Relaxed structures from a DFT study of Ti2P (P-62m)

They can include metastable forms and reference structures, such as a clean host or a free molecule. Learned potentials proposed many of the starting structures, and made any amorphous part.

A crystal (Ti2P), relaxed in rev-vdW-DF2:
{"group": "P-62m", "cell": {"a": 6.597, "c": 3.493}, "sites": [["P", "1a", 0, 0, 0], ["P", "2d", "1/3", "2/3", 0.5], ["Ti", "3f", 0, 0.4083, 0], ["Ti", "3g", 0, 0.7456, 0.5]]}
